Relaxed surfaces of HgCd2F6 (Immm)

Miller indices refer to the conventional cell with roughly a = 3.8 Å, b = 11.5 Å, c = 5.4 Å. A slab's termination, or an adsorbate's site, needn't be the most stable one. Unless it was free, the lattice is the bulk crystal's, which may come from another functional.

A (101) slab (8 Cd, 24 F and 4 Hg atoms), relaxed in r2SCAN+rVV10:
36
Lattice="6.6331 0 0 -3.3095 5.7485 0 0 0 25.3559" pbc="T T F"
F 3.368 1.903 7.197
F -0.031 3.868 7.197
F 3.302 5.71 7.198
Hg 1.101 1.905 7.905
Cd 4.414 0 8.009
Cd -2.202 3.826 8.009
F 2.222 3.844 8.721
F 5.506 1.908 8.776
F -1.093 5.723 8.776
F 4.396 0.024 10.318
F -2.173 3.822 10.318
F 1.086 1.879 10.357
Cd 5.526 1.912 11.114
Hg 2.204 3.812 11.111
Cd -1.1 5.743 11.114
F 0.008 0.014 11.865
F 3.338 1.871 11.91
F -0.044 3.827 11.91
F 5.497 1.937 13.446
F -1.063 5.73 13.446
F 2.194 3.795 13.491
Cd 3.309 1.897 14.242
Cd -0.007 3.814 14.242
Hg 3.322 5.745 14.244
F 1.116 1.93 14.999
F 4.439 3.785 15.038
F 1.065 5.735 15.038
F 3.329 1.9 16.58
F -0.014 3.833 16.58
F 3.303 5.713 16.635
Cd 4.421 3.808 17.347
Cd 1.094 5.731 17.347
Hg 1.101 1.904 17.45
F 5.467 1.906 18.158
F 2.224 3.846 18.158
F -1.076 5.689 18.158

A (031) slab (8 Cd, 24 F and 4 Hg atoms), relaxed in r2SCAN+rVV10:
36
Lattice="3.8289 0 0 1.9145 9.9597 0 0 0 25.3818" pbc="T T F"
F 3.829 0.004 7.24
F 1.914 3.252 7.186
F 3.829 6.723 7.209
Hg 3.829 4.432 7.935
Cd 1.914 1.096 8.026
Cd 1.914 7.774 7.998
F 3.829 2.192 8.797
F 1.914 5.55 8.751
F 3.829 8.877 8.767
F 1.914 1.156 10.342
F 1.914 7.691 10.306
F 3.829 4.454 10.378
Cd 3.829 2.24 11.114
Cd 1.914 5.534 11.123
Hg 3.829 8.858 11.14
F 3.829 0.047 11.937
F 1.914 3.334 11.859
F 3.829 6.623 11.933
F 3.829 2.196 13.445
F 1.914 5.58 13.449
F 3.829 8.869 13.523
Hg 1.914 3.345 14.241
Cd 3.829 0.004 14.268
Cd 3.829 6.669 14.259
F 1.914 1.087 15.04
F 1.914 7.749 15.004
F 3.829 4.512 15.076
F 3.829 0.051 16.585
F 1.914 3.326 16.615
F 3.829 6.653 16.631
Cd 1.914 1.147 17.356
Cd 3.829 4.429 17.384
Hg 1.914 7.771 17.446
F 3.829 2.239 18.142
F 1.914 5.48 18.173
F 3.829 8.951 18.196

A (101) slab (12 Cd, 36 F and 6 Hg atoms), relaxed in r2SCAN+rVV10 with the first 18 atoms held:
54
Lattice="6.6331 0 0 -3.3095 5.7485 0 0 0 31.6124" pbc="T T F"
F 5.502 1.937 13.446
F -1.067 5.735 13.446
F 2.189 3.786 13.487
Cd 3.32 1.896 14.242
Cd -0.013 3.824 14.242
Hg 3.315 5.734 14.242
F 1.118 1.934 14.997
F 4.438 3.783 15.038
F 1.064 5.734 15.038
F 3.348 1.897 16.575
F -0.026 3.848 16.575
F 3.294 5.697 16.615
Hg 1.097 1.897 17.37
Cd 4.426 3.807 17.37
Cd 1.092 5.735 17.37
F 2.223 3.845 18.125
F 5.479 1.897 18.166
F -1.09 5.694 18.166
F 3.368 1.903 7.198
F -0.032 3.868 7.198
F 3.301 5.71 7.198
Hg 1.101 1.904 7.908
Cd 4.414 0 8.009
Cd -2.202 3.825 8.009
F 2.222 3.843 8.721
F 5.506 1.908 8.777
F -1.093 5.723 8.777
F 4.396 0.023 10.319
F -2.173 3.822 10.319
F 1.086 1.878 10.356
Cd 5.527 1.912 11.114
Hg 2.203 3.81 11.111
Cd -1.101 5.743 11.114
F 0.007 0.013 11.865
F 3.341 1.87 11.91
F -0.046 3.828 11.91
F 4.381 0.013 19.703
F 1.081 1.87 19.747
F -2.175 3.803 19.703
Cd 5.513 1.888 20.499
Hg 2.209 3.821 20.501
Cd -1.114 5.719 20.499
F 0.003 0.004 21.256
F 3.325 1.859 21.293
F -0.048 3.809 21.293
F 5.505 1.908 22.836
F -1.093 5.723 22.836
F 2.19 3.788 22.891
Cd 3.307 1.883 23.603
Cd -0.019 3.806 23.603
Hg 3.311 5.727 23.705
F 1.111 1.921 24.414
F 4.444 3.763 24.414
F 1.044 5.728 24.414
